Relaxed surfaces of YCuGa (Pnma)

Miller indices refer to the conventional cell with roughly a = 7.0 Å, b = 4.4 Å, c = 7.5 Å. A slab's termination, or an adsorbate's site, needn't be the most stable one. Unless it was free, the lattice is the bulk crystal's, which may come from another functional.

A (101) slab (8 Cu, 8 Ga and 8 Y atoms), relaxed in RPBE:
24
Lattice="4.4107 0 0 0 10.3806 0 0 0 23.4987" pbc="T T F"
Y 1.103 4.319 7.745
Ga 3.308 2.263 7.787
Y 3.308 9.496 7.756
Cu 1.103 7.46 8.008
Ga 3.308 6.432 8.417
Cu 1.103 1.27 8.485
Ga 1.103 9.4 9.741
Cu 3.308 4.217 9.759
Ga 1.103 3.243 10.607
Y 3.308 1.111 10.67
Y 1.103 6.352 10.698
Cu 3.308 8.466 10.657
Cu 1.103 1.915 12.842
Y 3.308 4.029 12.8
Y 1.103 9.27 12.829
Ga 3.308 7.138 12.892
Cu 1.103 6.163 13.739
Ga 3.308 0.981 13.757
Cu 3.308 9.11 15.014
Ga 1.103 3.949 15.082
Cu 3.308 2.92 15.49
Y 1.103 0.885 15.743
Ga 1.103 8.118 15.712
Y 3.308 6.062 15.754

A (101) slab with CO added as an adsorbate (1 C, 16 Cu, 16 Ga, 1 O and 16 Y atoms), relaxed in RPBE with the first 24 atoms held:
50
Lattice="8.8213 0 0 0 10.3806 0 0 0 23.4987" pbc="T T F"
Ga 3.308 2.263 6.537
Ga 7.719 2.263 6.537
Y 1.103 4.319 6.495
Y 5.513 4.319 6.495
Y 3.308 9.496 6.506
Y 7.719 9.496 6.506
Cu 1.103 7.46 6.758
Cu 5.513 7.46 6.758
Cu 1.103 1.27 7.235
Cu 5.513 1.27 7.235
Ga 3.308 6.432 7.167
Ga 7.719 6.432 7.167
Cu 3.308 4.217 8.509
Cu 7.719 4.217 8.509
Ga 1.103 9.4 8.491
Ga 5.513 9.4 8.491
Y 3.308 1.111 9.42
Y 7.719 1.111 9.42
Ga 1.103 3.243 9.357
Ga 5.513 3.243 9.357
Y 1.103 6.352 9.448
Y 5.513 6.352 9.448
Cu 3.308 8.466 9.407
Cu 7.719 8.466 9.407
Y 3.303 4.024 11.548
Y 7.718 4.018 11.531
Cu 1.108 1.919 11.593
Cu 5.512 1.935 11.597
Ga 3.306 7.146 11.631
Ga 7.712 7.137 11.631
Y 1.087 9.283 11.57
Y 5.52 9.294 11.577
Ga 3.318 0.976 12.492
Ga 7.718 0.97 12.519
Cu 1.1 6.162 12.475
Cu 5.508 6.155 12.464
Cu 3.294 9.07 13.683
Cu 7.707 9.093 13.745
Ga 1.083 3.945 13.773
Ga 5.482 3.928 13.756
Cu 7.694 2.924 14.207
Cu 3.267 2.92 14.344
Ga 1.095 8.105 14.425
Ga 5.503 8.1 14.411
Y 3.309 6.033 14.484
Y 7.7 6.04 14.48
Y 1.134 0.915 14.568
Y 5.486 0.91 14.598
C 3.133 1.394 15.78
O 4.117 1.185 16.502

A (101) slab with CO added as an adsorbate (1 C, 16 Cu, 16 Ga, 1 O and 16 Y atoms), relaxed in RPBE with the first 24 atoms held:
50
Lattice="8.8213 0 0 0 10.3806 0 0 0 23.4987" pbc="T T F"
Ga 3.308 2.263 6.537
Ga 7.719 2.263 6.537
Y 1.103 4.319 6.495
Y 5.513 4.319 6.495
Y 3.308 9.496 6.506
Y 7.719 9.496 6.506
Cu 1.103 7.46 6.758
Cu 5.513 7.46 6.758
Cu 1.103 1.27 7.235
Cu 5.513 1.27 7.235
Ga 3.308 6.432 7.167
Ga 7.719 6.432 7.167
Cu 3.308 4.217 8.509
Cu 7.719 4.217 8.509
Ga 1.103 9.4 8.491
Ga 5.513 9.4 8.491
Y 3.308 1.111 9.42
Y 7.719 1.111 9.42
Ga 1.103 3.243 9.357
Ga 5.513 3.243 9.357
Y 1.103 6.352 9.448
Y 5.513 6.352 9.448
Cu 3.308 8.466 9.407
Cu 7.719 8.466 9.407
Y 3.315 4.039 11.536
Y 7.714 4.037 11.548
Cu 1.101 1.895 11.558
Cu 5.51 1.92 11.591
Y 1.095 9.265 11.564
Y 5.512 9.276 11.56
Ga 3.311 7.137 11.651
Ga 7.703 7.135 11.651
Ga 3.302 0.973 12.497
Ga 7.71 0.962 12.494
Cu 5.507 6.149 12.484
Cu 1.094 6.178 12.451
Cu 3.33 9.113 13.734
Ga 1.106 4.001 13.817
Ga 5.5 3.971 13.82
Cu 7.715 9.092 13.756
Cu 3.304 2.911 14.19
Cu 7.705 2.919 14.184
Ga 5.503 8.099 14.408
Ga 1.126 8.168 14.413
Y 1.088 0.914 14.468
Y 5.511 0.879 14.474
Y 3.203 6.08 14.644
Y 7.744 6.08 14.632
C 1.226 6.09 15.89
O 0.203 5.986 16.587
